Relaxed surfaces of InAlCl4 (I41/a)

Miller indices refer to the conventional cell with roughly a = 6.8 Å, c = 14.8 Å. A slab's termination, or an adsorbate's site, needn't be the most stable one. Unless it was free, the lattice is the bulk crystal's, which may come from another functional.

A (001) slab (4 Al, 16 Cl and 4 In atoms), relaxed in r2SCAN:
24
Lattice="6.6674 0 0 0 6.6674 0 0 0 28.6395" pbc="T T F"
Cl 1.78 0.817 7.229
Cl 4.887 2.517 7.229
Al 3.334 1.667 8.423
In 0 5.001 8.479
Cl 4.195 0.099 9.653
Cl 2.472 3.235 9.653
Cl 0.836 0.079 11.122
Cl 5.831 3.255 11.122
Al 0 1.667 12.321
In 3.334 5.001 12.332
Cl 5.09 0.842 13.528
Cl 1.578 2.491 13.528
Cl 5.09 4.176 15.112
Cl 1.578 5.825 15.112
In 3.334 1.667 16.308
Al 0 5.001 16.318
Cl 0.836 3.412 17.518
Cl 5.831 6.589 17.518
Cl 4.195 3.433 18.986
Cl 2.472 6.569 18.986
In 0 1.667 20.161
Al 3.334 5.001 20.216
Cl 1.78 4.15 21.41
Cl 4.887 5.851 21.41

A (114) slab (8 Al, 32 Cl and 8 In atoms), relaxed in r2SCAN with the first 24 atoms held:
48
Lattice="9.4291 0 0 4.7146 12.3171 0 0 0 28.9969" pbc="T T F"
Al 3.536 7.276 12.223
In 8.25 7.276 12.223
Cl 3.009 5.195 12.397
Cl 13.618 11.257 12.478
Cl 5.366 2.393 12.727
Cl 11.26 8.455 12.808
Cl 8.778 4.195 13.237
Cl 7.598 10.45 13.156
Cl 5.241 7.648 13.486
Cl 1.706 1.394 13.567
Al 5.893 11.63 13.74
In 10.608 11.63 13.74
In 3.536 3.667 15.257
Al 8.25 3.667 15.257
Cl 7.723 1.586 15.43
Cl 8.903 7.648 15.511
Cl 6.546 4.846 15.841
Cl 5.366 11.101 15.76
Cl 2.883 6.841 16.189
Cl 4.063 0.586 16.27
Cl 9.955 4.039 16.519
Cl 11.135 10.102 16.6
In 5.893 8.021 16.773
Al 10.608 8.021 16.773
Cl 9.144 11.235 7.28
Al 8.466 10.807 9.224
Cl 4.521 2.451 9.357
Cl 7.86 8.764 9.464
In 12.962 10.877 9.471
Cl 6.736 12.022 9.784
Cl 3.991 7.834 10.203
Cl 7.847 1.774 10.284
Cl 6.509 5.03 10.577
Cl 10.11 11.219 10.61
In 1.801 2.654 10.675
Al 6.089 2.945 10.752
Al 3.34 0.035 18.245
In 7.629 0.325 18.322
Cl 4.034 4.077 18.387
Cl 7.635 10.267 18.42
Cl 1.582 1.205 18.713
Cl 10.153 7.463 18.794
Cl 7.408 3.274 19.213
In 10.611 4.419 19.526
Cl 6.283 6.532 19.533
Cl 4.908 0.528 19.64
Al 5.677 4.489 19.773
Cl 5 4.061 21.717
